Relaxed surfaces of GaS2 (P-1)

Miller indices refer to the conventional cell with roughly a = 3.7 Å, b = 5.9 Å, c = 7.6 Å, alpha = 102.9°, beta = 96.2°, gamma = 99.4°. A slab's termination, or an adsorbate's site, needn't be the most stable one. Unless it was free, the lattice is the bulk crystal's, which may come from another functional.

A (010) slab (6 Ga and 12 S atoms), relaxed in r2SCAN+rVV10:
18
Lattice="3.6802 0 0 0.8944 7.435 0 0 0 26.3563" pbc="T T F"
S 2.891 4.839 6.939
S 3.118 0.996 7.396
Ga 1.047 5.461 8.241
Ga 2.891 2.964 8.353
S 0.157 0.044 9.132
S 1.052 3.578 9.654
S 2.432 5.943 11.84
S 2.512 2.023 12.305
Ga 4.268 6.544 13.15
Ga 2.414 4.031 13.207
S 3.276 1.118 14.051
S 0.57 4.633 14.516
S 1.95 6.997 16.702
S 1.951 3.097 17.224
Ga 2.897 0.177 18.003
Ga 1.955 5.115 18.115
S 2.67 2.145 18.96
S 3.791 5.736 19.418
